Relaxed structures: amorphous SiO2/HfO2 with an oxide layer of 50% Be and 50% W

Each slab has the added oxide between SiO2 below and HfO2 above. Learned potentials melted, quenched and relaxed it. DFT then relaxed only its middle, for up to 12 steps.

A slab (Be4Hf24O112Si24W4), relaxed in r2SCAN:
168
Lattice="10.5 0 0 0 10.5 0 0 0 29" pbc="T T F"
O 7.79 6.24 5.134
O 10.41 6.859 5.124
O 4.939 6.402 5.186
O 6.233 4.165 5.359
O 9.533 4.225 5.464
O 2.525 7.428 5.509
O 0.733 9.463 5.495
O 2.498 0.951 5.674
Si 6.339 5.727 5.689
Si 9.263 5.832 5.716
O 10.414 1.648 5.78
O 7.831 2.153 5.756
Si 0.988 7.881 5.844
O 5.089 1.95 5.918
Si 1.001 0.464 6.122
Si 6.422 2.822 6.226
Si 9.294 2.764 6.19
Si 3.802 6.824 6.301
Si 3.625 1.691 6.585
O 2.949 3.075 7.072
O 3.467 5.588 7.334
O 6.349 5.993 7.296
O 9.305 6.053 7.341
O 4.55 7.909 7.266
O 0.857 7.606 7.447
O 0.977 0.293 7.727
O 1.061 4.887 7.683
O 3.947 0.714 7.819
O 9.174 3.035 7.813
O 6.599 3.22 7.813
O 7.126 8.416 7.771
Si 2.572 4.368 7.946
Si 5.906 7.375 8.001
Si 0.24 6.236 8.076
O 9.079 9.995 8.459
O 6.504 0.295 8.564
Si 7.905 3.385 8.79
Si 7.565 9.588 8.79
Si 0.079 10.35 8.976
Si 4.957 0.474 9.053
O 2.87 4.284 9.569
O 7.672 4.81 9.574
O 5.771 7.144 9.604
O 0.01 6.551 9.658
O 0.78 9.102 9.685
O 0.038 1.134 9.924
O 8.028 2.338 10.017
O 4.419 9.74 9.988
O 5.039 1.747 10.054
O 2.461 7.036 10.11
O 7.467 9.073 10.326
Be 2.901 5.659 10.391
Si 1.01 7.663 10.379
Si 6.594 7.818 10.848
Be 2.73 3.452 11.117
Si 7.42 5.143 11.143
Si 0.449 1.521 11.439
O 1.443 2.758 11.435
O 7.606 6.705 11.452
Si 8.174 2.513 11.624
Si 4.38 9.448 11.609
Si 5.209 1.749 11.666
O 5.858 4.882 11.721
O 3.142 5.112 11.846
O 5.512 8.319 11.929
O 4.088 2.89 12.014
O 8.3 4.105 11.993
O 0.697 7.984 11.957
O 1.081 0.189 12.067
O 9.492 1.796 12.186
O 6.726 2.011 12.185
O 4.789 0.346 12.329
O 3.021 8.964 12.261
Si 1.466 9.249 12.68
W 4.529 4.648 12.977
O 4.903 6.076 14.021
O 5.376 3.476 14.168
O 2.827 4.168 14.186
O 1.254 9.372 14.252
O 1.404 1.651 14.49
O 8.875 7.564 14.485
O 9.707 4.935 14.634
Be 1.094 0.142 15.035
W 2.175 2.99 15.348
W 9.725 6.436 15.449
O 6.1 8.439 15.71
O 1.005 6.888 15.909
Hf 5.391 6.455 15.975
O 3.616 2.292 16.131
Hf 5.57 3.186 16.132
O 6.831 4.844 16.192
O 8.377 10.022 16.188
O 6.088 1.1 16.318
O 3.66 7.362 16.344
O 0.838 0.237 16.523
W 6.727 9.905 16.544
O 1.086 3.738 16.572
O 4.333 4.75 16.628
Si 2.209 7.123 16.951
O 8.841 6.284 17.073
O 2.314 5.824 17.958
O 1.828 8.318 17.997
O 5.872 6.39 18.103
O 6.061 3.52 18.229
Hf 7.646 5.083 18.187
O 9.34 3.791 18.346
O 6.612 9.406 18.322
Hf 0.663 10.123 18.265
Hf 0.806 4.523 18.537
Hf 4.14 5.003 18.691
O 9.321 9.329 18.684
O 2.656 3.448 18.783
O 2.468 10.424 19.247
O 0.402 1.36 19.308
O 0.079 6.23 19.312
Be 7.951 10.034 19.29
O 7.798 1.148 19.579
O 7.756 6.56 19.688
O 4.04 6.818 19.692
Hf 6.01 7.787 19.799
Hf 9.344 2.507 19.932
Hf 9.488 7.71 19.941
Hf 2.724 8.434 19.899
O 4.395 1.435 19.968
Hf 2.486 1.855 19.972
Hf 6.045 2.425 19.961
O 0.657 3.663 20.393
O 7.724 3.757 20.382
O 4.67 4.052 20.393
O 0.762 8.848 20.432
O 4.521 9.131 20.429
O 7.683 9.008 20.478
O 2.558 2.584 22.034
O 6.056 2.583 22.033
O 9.556 2.583 22.035
O 2.555 7.833 22.035
O 6.057 7.833 22.037
O 9.556 7.833 22.037
O 2.56 5.109 22.227
O 6.056 5.108 22.23
O 9.557 5.106 22.233
O 2.558 10.358 22.23
O 6.059 10.358 22.229
O 9.556 10.357 22.234
Hf 0.808 3.994 22.518
Hf 4.308 3.994 22.518
Hf 7.806 3.995 22.518
Hf 0.807 9.244 22.521
Hf 4.307 9.245 22.518
Hf 7.807 9.244 22.523
Hf 2.558 1.331 23.617
Hf 6.058 1.329 23.617
Hf 9.557 1.329 23.618
Hf 2.559 6.578 23.617
Hf 6.057 6.579 23.619
Hf 9.558 6.579 23.619
O 0.808 0.181 24.044
O 4.309 0.182 24.043
O 7.806 0.182 24.048
O 0.808 2.621 23.988
O 4.307 2.622 23.99
O 7.803 2.621 23.989
O 0.81 5.429 24.043
O 4.308 5.431 24.046
O 7.806 5.432 24.043
O 0.807 7.869 23.991
O 4.303 7.872 23.989
O 7.807 7.871 23.994

A slab (Be4Hf24O112Si24W4), relaxed in r2SCAN:
168
Lattice="10.5 0 0 0 10.5 0 0 0 29" pbc="T T F"
O 7.074 5.351 5.147
O 8.519 3.264 5.218
O 4.987 6.878 5.306
O 9.658 9.838 5.338
O 0.181 1.954 5.486
O 0.359 4.674 5.498
O 10.15 7.222 5.509
O 5.812 2.971 5.585
O 3.707 4.437 5.621
O 2.232 6.563 5.576
O 7.643 7.976 5.587
Si 7.146 3.866 5.815
Si 6.57 6.749 5.797
Si 9.993 3.36 5.909
Si 3.713 6.039 5.969
Si 9.18 8.419 6.014
Si 0.029 0.477 6.138
Si 0.732 6.16 6.078
O 3.584 1.677 6.23
Si 4.358 3.107 6.319
O 1.559 10.446 6.346
Si 2.772 0.63 7.188
O 7.267 3.893 7.44
O 6.54 6.491 7.385
O 9.819 3.483 7.52
O 9.779 0.637 7.582
O 3.912 6.239 7.573
O 9.44 8.628 7.633
O 0.684 6.24 7.708
O 3.672 9.899 7.79
O 4.418 3.445 7.889
O 2.139 1.494 8.416
Si 8.556 4.02 8.395
Si 5.299 6.483 8.397
O 8.817 5.601 8.718
Si 9.726 9.904 8.658
O 5.369 8.028 8.885
Si 10.331 6.089 9.055
Si 4.284 9.181 9.107
Si 4.434 3.954 9.411
O 5.308 5.334 9.517
O 0.561 10.255 9.574
O 8.356 3.152 9.748
Si 1.487 1.079 9.836
O 8.511 9.908 9.76
O 0.498 4.913 9.893
O 2.953 4.109 10.029
O 10.369 7.401 9.992
O 3.154 8.475 10.034
O 4.951 10.379 9.994
O 5.179 2.855 10.312
O 0.864 2.446 10.412
Si 1.487 3.931 10.659
O 2.627 0.741 10.936
Si 4.101 0.264 11.308
Si 8.516 2.743 11.319
Si 8.7 10.168 11.375
O 9.155 1.244 11.47
Si 0.093 7.661 11.591
Si 3.203 8.029 11.621
Si 5.488 2.89 11.906
O 9.736 9.006 11.869
O 3.953 6.685 11.956
O 1.626 7.959 11.967
O 7.08 2.735 12.077
O 9.361 3.867 12.081
O 1.398 4.349 12.232
O 4.96 1.285 12.262
O 4.003 9.424 12.268
O 10.142 6.365 12.48
O 7.531 10.1 12.533
O 4.821 4.105 12.674
Si 10.434 4.792 12.858
Be 4.321 5.573 12.961
O 5.909 8.303 13.878
Hf 5.641 10.273 13.934
Be 8.309 10.328 13.906
O 2.099 9.276 14.227
O 9.729 10.047 14.31
O 10.344 4.452 14.43
O 4.249 6.203 14.463
O 4.464 1.376 14.701
O 7.287 0.382 14.91
W 0.621 9.167 15.1
W 5.137 7.486 15.361
O 0.32 7.485 15.585
O 4.972 9.551 15.741
O 9.13 2.464 15.889
O 3.72 3.897 15.906
O 1.375 2.451 15.988
W 0.11 3.571 16.136
O 6.496 6.714 16.071
W 4.583 2.367 16.162
O 6.322 2.481 16.43
O 1.273 5.156 16.526
O 0.97 10.059 16.594
Be 2.79 4.928 16.677
Hf 8.022 0.942 16.802
Be 0.475 6.586 16.972
O 4.197 7.675 17.02
O 8.336 9.507 17.142
O 3.884 1.361 17.496
O 9.635 6.068 17.693
Hf 4.531 9.687 17.811
O 6.395 0.436 18.037
O 10.083 3.598 17.959
O 6.235 4.719 18.01
O 3.456 5.327 17.974
O 9.826 0.85 18.163
O 1.003 7.628 18.191
Hf 8.143 4.857 18.386
Hf 5.365 6.421 18.504
Hf 0.635 9.613 18.534
O 2.722 9.92 18.629
O 7.378 6.925 18.733
Hf 7.63 8.998 18.913
O 5.578 8.538 18.971
O 8.035 2.762 19.186
O 1.669 2.851 19.424
O 9.575 8.639 19.534
Hf 10.145 2.166 19.553
Hf 10.227 6.699 19.598
Hf 2.997 1.28 19.669
Hf 6.352 1.706 19.745
O 4.397 2.852 19.667
Hf 3.025 4.492 19.68
O 4.766 0.354 20.114
O 1.023 0.473 20.115
O 7.84 0.219 20.151
O 8.736 5.324 20.159
O 1.284 5.513 20.159
O 4.637 5.632 20.183
O 2.975 1.626 21.807
O 6.48 1.623 21.806
O 9.978 1.626 21.81
O 2.975 6.877 21.808
O 6.48 6.873 21.804
O 9.981 6.874 21.804
O 2.978 4.347 22.003
O 6.478 4.346 21.997
O 9.979 4.346 22.005
O 2.977 9.599 22.005
O 6.479 9.595 22
O 9.977 9.597 22
Hf 1.226 0.213 22.292
Hf 4.729 0.211 22.289
Hf 8.228 0.212 22.29
Hf 1.229 5.462 22.292
Hf 4.728 5.461 22.288
Hf 8.229 5.46 22.286
Hf 2.978 2.874 23.392
Hf 6.478 2.875 23.389
Hf 9.977 2.875 23.396
Hf 2.977 8.125 23.393
Hf 6.479 8.123 23.389
Hf 9.977 8.124 23.39
O 1.228 1.58 23.767
O 4.728 1.578 23.761
O 8.229 1.58 23.766
O 1.228 4.023 23.819
O 4.729 4.02 23.815
O 8.224 4.023 23.817
O 1.226 6.83 23.767
O 4.73 6.827 23.762
O 8.229 6.829 23.759
O 1.225 9.273 23.817
O 4.729 9.27 23.816
O 8.227 9.271 23.817

A slab (Be4Hf24O112Si24W4), relaxed in r2SCAN:
168
Lattice="10.5 0 0 0 10.5 0 0 0 29" pbc="T T F"
O 1.726 0.815 5.226
O 8.563 4.352 5.279
O 9.904 9.843 5.347
O 4.494 1.259 5.425
O 8.873 7.211 5.359
O 7.326 1.817 5.55
O 9.898 2.016 5.584
O 2.766 3.223 5.607
O 5.592 3.574 5.831
Si 0.227 0.651 5.888
Si 2.967 1.622 5.918
Si 8.208 5.837 5.935
O 6.58 5.995 5.888
Si 8.563 2.838 5.965
Si 5.797 2.002 6.092
O 1.761 5.754 6.112
Si 9.53 8.482 6.174
Si 2.728 4.519 6.561
Si 5.654 4.928 6.696
O 0.451 7.987 6.728
O 4.114 5.325 6.822
Si 1.43 6.865 7.263
O 8.553 8.902 7.388
O 0.432 0.506 7.503
O 2.876 1.287 7.512
O 8.64 5.703 7.506
O 8.455 3.114 7.579
O 5.712 1.647 7.663
O 2.737 7.598 7.893
O 2.188 3.916 7.976
O 6.353 4.644 8.143
Si 7.969 4.474 8.353
Si 1.719 0.686 8.487
O 0.811 6.047 8.515
O 6.681 10.021 8.806
Si 8.082 9.222 8.885
Si 6.29 1.079 9.053
Si 1.803 4.94 9.168
O 2.268 9.919 9.275
Si 3.328 7.3 9.405
O 1.162 1.756 9.583
O 4.825 7.811 9.601
O 7.489 7.824 9.559
O 3.155 5.704 9.665
O 8.487 4.456 9.844
O 9.287 9.761 9.773
O 7.628 1.622 9.9
O 5.349 1.583 10.352
O 1.086 4.25 10.393
Si 6.186 7.774 10.518
Be 1.827 9.364 10.579
Si 0.897 2.704 10.822
O 2.449 7.853 10.8
Si 6.716 1.914 11.26
Si 8.751 3.894 11.329
O 9.684 7.656 11.315
Si 9.773 9.281 11.253
O 9.879 2.696 11.41
O 6.232 9.151 11.432
O 0.74 9.811 11.499
O 6.15 6.581 11.575
O 7.299 3.308 11.85
O 2.11 2.475 11.886
O 9.274 5.12 12.195
O 8.71 9.876 12.32
Si 2.362 7.165 12.392
O 6.669 0.932 12.567
Si 9.788 6.605 12.552
Si 7.127 9.878 12.557
O 3.683 6.344 12.731
Be 5.22 6.403 12.748
O 0.94 6.472 12.748
Si 2.642 2.15 13.341
O 2.374 8.532 13.287
O 2.729 0.549 13.521
O 8.822 7.12 13.732
O 4.228 2.591 13.776
Be 7.375 7.448 13.93
O 6.894 9.06 13.971
O 6.014 6.593 14.19
O 1.691 2.923 14.416
W 3.041 9.573 14.657
O 4.731 10.239 15.06
O 9.691 4.063 15.167
Be 5.968 9.329 15.176
O 3.626 7.906 15.424
W 4.779 2.714 15.543
O 4.763 4.482 15.796
O 1.85 9.977 15.848
W 0.667 3.58 15.862
Hf 4.981 6.647 15.883
O 6.341 2.071 16.134
O 1.838 4.975 16.243
O 6.232 8.289 16.355
O 3.534 1.969 16.515
O 0.64 1.901 16.627
O 0.089 4.089 17.821
O 5.622 6.144 17.834
O 8.001 3.715 17.855
O 3.132 6.922 17.948
O 8.262 10.497 17.898
O 3.147 10.094 18.043
Hf 1.968 1.288 18.051
O 0.519 6.954 18.115
O 5.81 10.452 18.063
O 8.002 6.698 18.157
Hf 7.123 8.831 18.152
O 0.607 10.192 18.232
Hf 6.93 1.677 18.256
Hf 1.827 5.237 18.281
O 2.555 3.305 18.41
O 5.677 3.515 18.38
Hf 1.868 8.544 18.507
W 7.068 5.081 18.586
Hf 9.65 0 19.497
Hf 9.775 3.44 19.531
O 8.516 1.808 19.564
Hf 4.444 6.826 19.561
Hf 9.682 6.912 19.593
O 8.635 8.683 19.606
Hf 4.468 10.274 19.58
Hf 4.15 3.24 19.676
O 3.285 1.406 19.779
O 0.552 1.744 19.831
O 3.369 5.156 19.833
O 5.894 8.482 19.79
O 8.483 5.069 19.924
O 5.826 1.561 20.023
O 3.317 8.507 19.968
O 0.581 5.136 20.062
O 5.989 5.297 20.113
O 0.612 8.507 20.117
O 4.717 3.358 21.699
O 9.967 3.358 21.693
O 4.715 6.861 21.699
O 9.966 6.86 21.694
O 4.714 10.359 21.7
O 9.965 10.358 21.694
O 1.996 3.359 21.892
O 7.245 3.36 21.896
O 1.994 6.859 21.893
O 7.242 6.862 21.897
O 1.993 10.36 21.893
O 7.242 10.36 21.897
Hf 0.882 1.61 22.177
Hf 6.131 1.61 22.185
Hf 0.883 5.108 22.178
Hf 6.133 5.11 22.183
Hf 0.881 8.609 22.178
Hf 6.129 8.611 22.186
Hf 3.468 3.358 23.283
Hf 8.72 3.359 23.281
Hf 3.466 6.858 23.283
Hf 8.719 6.86 23.28
Hf 3.465 10.359 23.284
Hf 8.718 10.359 23.281
O 10.013 1.61 23.648
O 10.014 5.107 23.648
O 2.321 1.61 23.706
O 4.762 1.609 23.656
O 7.573 1.61 23.709
O 2.322 5.109 23.707
O 4.763 5.109 23.653
O 7.574 5.112 23.708
O 2.321 8.609 23.705
O 4.761 8.609 23.658
O 7.574 8.611 23.71
O 10.013 8.61 23.651

A slab (Be4Hf24O112Si24W4), relaxed in r2SCAN:
168
Lattice="10.5 0 0 0 10.5 0 0 0 29" pbc="T T F"
O 9.453 1.031 5.217
O 2.692 1.472 5.229
O 0.976 9.902 5.209
O 9.105 8.671 5.416
O 3.424 9.337 5.402
O 3.265 4.152 5.452
O 4.354 6.725 5.475
O 8.498 3.562 5.598
Si 9.963 10.041 5.729
O 0.69 3.065 5.847
Si 2.359 10.477 5.824
O 5.934 4.643 5.887
O 8.193 6.123 5.942
Si 9.647 2.476 6.012
Si 2.338 2.895 5.98
Si 4.397 5.188 6.09
Si 4.208 8.184 6.222
Si 7.524 4.675 6.327
Si 8.807 7.499 6.549
O 5.645 8.907 6.501
O 10.143 7.243 7.412
O 9.979 10.101 7.351
O 2.252 0.192 7.456
O 2.799 2.696 7.536
O 9.347 2.107 7.575
O 3.351 7.867 7.575
O 7.481 0.161 7.702
O 3.961 5.355 7.658
O 7.769 8.031 7.656
Si 6.704 9.219 7.686
O 7.533 4.379 7.913
Si 9.003 0.622 8.132
Si 2.952 1.328 8.401
Si 3.072 6.487 8.411
O 1.5 6.109 8.544
O 4.458 0.77 8.664
Si 0.061 6.733 8.871
O 5.982 9.177 9.126
Si 8.037 4.842 9.427
O 9.434 5.676 9.351
O 9.604 0.583 9.628
O 1.89 1.431 9.646
Si 5.065 10.298 9.832
O 3.653 6.77 9.864
O 0.301 7.895 9.965
O 6.859 5.76 10.105
Si 0.517 0.955 10.408
O 8.368 3.587 10.427
O 3.99 9.417 10.649
O 5.875 0.81 10.773
Si 3.788 7.844 11.048
O 0.95 10.133 11.225
O 0.008 2.184 11.343
Si 0.862 8.526 11.354
Si 6.54 6.437 11.566
Si 9.029 2.766 11.682
O 5.14 7.269 11.759
O 2.323 7.912 11.778
O 7.745 7.492 11.861
O 8.019 1.543 12.058
O 2.015 4.915 12.091
Si 6.428 1.345 12.178
O 10.28 8.209 12.495
O 5.71 2.716 12.616
O 6.583 5.232 12.645
Si 8.883 7.606 13.009
O 9.176 3.606 13.054
O 6.063 0.138 13.244
Si 5.777 4.102 13.49
O 9.167 6.132 13.549
O 4.272 4.708 13.578
W 2.414 4.742 13.724
O 2.497 2.912 14.125
Si 9.565 4.716 14.15
O 8.355 8.512 14.233
O 4.169 8.707 14.219
O 0.657 4.743 14.444
O 2.619 6.448 14.668
W 5.204 10.156 14.816
O 6.384 3.818 14.922
O 4.412 1.183 15.087
O 1.601 8.748 15.336
O 1.689 0.665 15.567
O 8.807 4.535 15.591
W 3.146 7.889 15.675
O 6.663 9.935 15.834
Be 0.782 9.957 15.837
W 2.582 2.204 15.906
Be 7.287 4.266 16.003
Hf 8.434 8.467 16.162
O 1.125 3.026 16.448
O 3.871 3.559 16.409
O 4.529 6.848 16.383
O 9.92 7.018 16.414
O 7.484 6.578 16.528
O 4.22 9.447 16.516
Be 8.884 5.788 16.623
O 9.928 9.853 16.605
O 3.377 1.463 17.529
O 6.763 4.355 17.568
O 2.245 7.771 17.575
O 8.969 1.817 17.68
Hf 5.838 6.534 17.838
Be 9.902 0.431 17.852
O 7.111 8.588 17.884
O 6.182 1.33 18.04
Hf 5.032 3.078 17.979
Hf 0.537 6.613 18.041
O 1.442 4.823 18.092
O 9.375 5.061 18.06
Hf 5.449 9.914 18.166
O 0.766 1.198 18.302
Hf 0.021 3.107 18.28
O 4.542 5.144 18.659
O 4.767 7.976 18.867
O 9.12 10.276 19.154
Hf 7.853 1.424 19.348
O 9.783 7.479 19.251
Hf 2.459 1.215 19.395
Hf 7.89 4.635 19.448
O 3.935 10.251 19.411
Hf 2.798 4.682 19.536
Hf 2.88 8.442 19.503
O 3.823 2.888 19.558
Hf 8.21 8.555 19.594
O 7.022 6.513 19.746
O 9.151 3.093 19.822
O 1.377 3.087 19.943
O 6.591 3.13 19.909
O 1.842 6.613 19.922
O 1.551 9.912 19.993
O 6.687 10.102 19.97
O 2.658 1.323 21.605
O 7.909 1.322 21.607
O 2.658 4.816 21.603
O 7.907 4.819 21.608
O 2.656 8.321 21.601
O 7.906 8.32 21.606
O 0.13 1.325 21.801
O 5.38 1.317 21.795
O 0.128 4.82 21.799
O 5.38 4.814 21.8
O 0.129 8.321 21.801
O 5.378 8.316 21.797
Hf 1.248 3.073 22.089
Hf 6.498 3.067 22.088
Hf 1.243 6.57 22.085
Hf 6.494 6.566 22.089
Hf 1.244 10.072 22.087
Hf 6.495 10.068 22.088
Hf 3.912 1.316 23.189
Hf 9.161 1.322 23.192
Hf 3.909 4.814 23.189
Hf 9.16 4.819 23.192
Hf 3.907 8.316 23.186
Hf 9.157 8.319 23.191
O 2.617 3.071 23.564
O 5.059 3.063 23.614
O 7.866 3.07 23.565
O 10.309 3.073 23.618
O 2.613 6.571 23.556
O 5.054 6.564 23.612
O 7.862 6.573 23.563
O 10.305 6.569 23.614
O 2.614 10.067 23.56
O 5.056 10.066 23.61
O 7.864 10.07 23.563
O 10.306 10.072 23.613

A slab (Be4Hf24O112Si24W4), relaxed in r2SCAN:
168
Lattice="10.5 0 0 0 10.5 0 0 0 29" pbc="T T F"
O 9.097 1.572 5.085
O 8.231 4.339 5.173
O 7.171 6.848 5.175
O 8.261 9.441 5.23
O 0.413 10.182 5.474
Si 9.341 0.075 5.736
O 5.529 4.785 5.845
O 3.192 10.084 5.826
Si 8.939 3.014 5.877
Si 7.1 5.345 5.855
Si 7.196 8.347 5.863
O 5.653 8.899 5.88
O 5.599 0.946 6.059
O 2.897 3.779 6.298
O 10.487 3.394 6.387
Si 4.717 10.113 6.446
Si 1.708 10.411 6.457
O 1.726 1.472 6.896
O 7.702 2.66 6.9
Si 4.393 4.19 6.904
Si 1.526 3.075 6.962
Si 6.295 1.896 7.197
O 9.164 0.213 7.353
O 7.541 5.536 7.415
O 7.702 8.119 7.392
O 5.116 2.912 7.599
O 1.435 9.415 7.714
O 4.138 5.215 8.136
O 4.487 10.1 8.055
O 6.744 0.899 8.389
Si 7.386 6.855 8.358
O 1.603 3.578 8.495
Si 8.28 0.438 8.674
O 5.848 6.997 8.857
O 9.054 1.787 9.249
Si 1.602 9.355 9.304
Si 4.972 5.76 9.413
O 8.284 6.786 9.687
Si 4.38 9.89 9.656
O 3.088 8.901 9.78
O 8.484 9.884 9.846
O 1.4 0.392 9.855
O 6.029 4.621 9.928
Si 1.306 3.789 10.046
O 0.601 8.296 9.989
O 1.633 5.304 10.416
O 5.663 9.371 10.431
O 3.932 0.761 10.452
O 4.026 6.283 10.62
Si 9.201 2.384 10.709
O 10.326 3.52 10.652
Si 2.432 1.186 10.841
O 2.331 2.778 10.771
O 7.748 2.871 11.191
Si 6.771 4.163 11.304
Si 8.125 6.799 11.315
Be 8.584 10.342 11.278
Si 2.684 5.936 11.466
Si 0.454 7.927 11.564
O 9.699 1.123 11.749
O 7.753 5.32 11.831
O 9.626 7.079 11.859
O 6.936 7.728 11.899
Si 6.286 9.236 11.943
O 1.832 7.198 12.087
O 1.898 0.791 12.341
O 5.599 3.852 12.325
O 0.156 9.339 12.32
O 7.507 10.211 12.267
O 3.091 4.835 12.575
Si 0.38 0.374 12.724
O 5.074 9.61 13
Si 4.267 3.887 13.213
O 3.881 2.323 13.434
Hf 4.575 0.626 14.169
O 0.193 0.605 14.31
O 6.472 1.397 14.27
O 4.609 4.582 14.617
O 10.498 8.44 14.935
O 7.198 7.473 15.267
Be 10.023 9.946 15.368
O 2.977 0.456 15.524
O 0.475 5.543 15.541
O 8.435 10.409 15.63
W 7.124 1.041 15.925
W 0.86 7.236 15.946
O 10.231 3.004 16.025
O 2.168 3.421 16.004
O 2.655 7.306 16.001
O 5.458 0.152 16.076
Hf 1.23 1.487 16.063
O 7.683 2.709 16.123
Be 8.853 3.692 16.108
Be 0.774 4.15 16.27
O 8.259 5.14 16.348
Hf 3.912 4.286 16.401
W 7.035 6.453 16.611
O 0.267 10.329 16.715
O 5.216 6.095 16.754
O 4.74 2.62 16.952
Hf 3.864 10.367 17.411
O 0.357 7.58 17.581
O 5.027 8.757 17.638
Hf 3.772 7.342 17.927
O 2.052 1.209 17.984
O 0.559 4.394 17.951
O 3.092 5.236 18.023
O 7.578 7.436 18.02
O 7.069 1.236 18.129
O 2.535 8.989 18.111
O 6.412 4.388 18.466
Hf 5.568 2.547 18.749
Hf 0.562 9.637 18.681
O 9.841 0.698 19.104
O 4.389 0.773 19.137
W 0.168 4.531 19.623
O 9.337 5.792 19.631
O 9.76 8.562 19.699
O 4.183 6.76 19.799
Hf 8.207 1.188 19.878
Hf 2.633 1.446 19.917
O 4.011 3.177 19.913
O 9.259 3.28 19.868
Hf 7.931 8.156 19.935
Hf 7.631 4.699 19.958
Hf 3.312 5.079 20.032
O 1.396 5.841 20.263
O 1.396 3.143 20.371
O 7.186 9.966 20.354
O 1.597 10.272 20.366
O 6.808 2.808 20.46
O 6.889 6.467 20.517
O 2.783 1.218 22.087
O 8.035 1.225 22.093
O 2.785 4.722 22.088
O 8.035 4.716 22.093
O 2.785 8.22 22.092
O 8.034 8.22 22.093
O 0.256 1.219 22.282
O 5.507 1.221 22.283
O 0.257 4.721 22.285
O 5.507 4.719 22.286
O 0.256 8.22 22.286
O 5.508 8.219 22.287
Hf 1.372 2.97 22.569
Hf 6.625 2.97 22.579
Hf 1.373 6.471 22.574
Hf 6.622 6.469 22.576
Hf 1.372 9.97 22.573
Hf 6.622 9.971 22.574
Hf 4.035 1.218 23.672
Hf 9.288 1.22 23.677
Hf 4.035 4.718 23.675
Hf 9.288 4.719 23.677
Hf 4.037 8.218 23.676
Hf 9.287 8.219 23.676
O 2.741 2.971 24.042
O 2.741 6.47 24.049
O 7.992 6.471 24.049
O 2.742 9.974 24.047
O 7.992 9.973 24.047
O 5.183 2.967 24.101
O 7.992 2.973 24.056
O 10.436 2.969 24.098
O 5.183 6.468 24.101
O 10.434 6.47 24.1
O 5.183 9.969 24.098
O 10.434 9.97 24.1
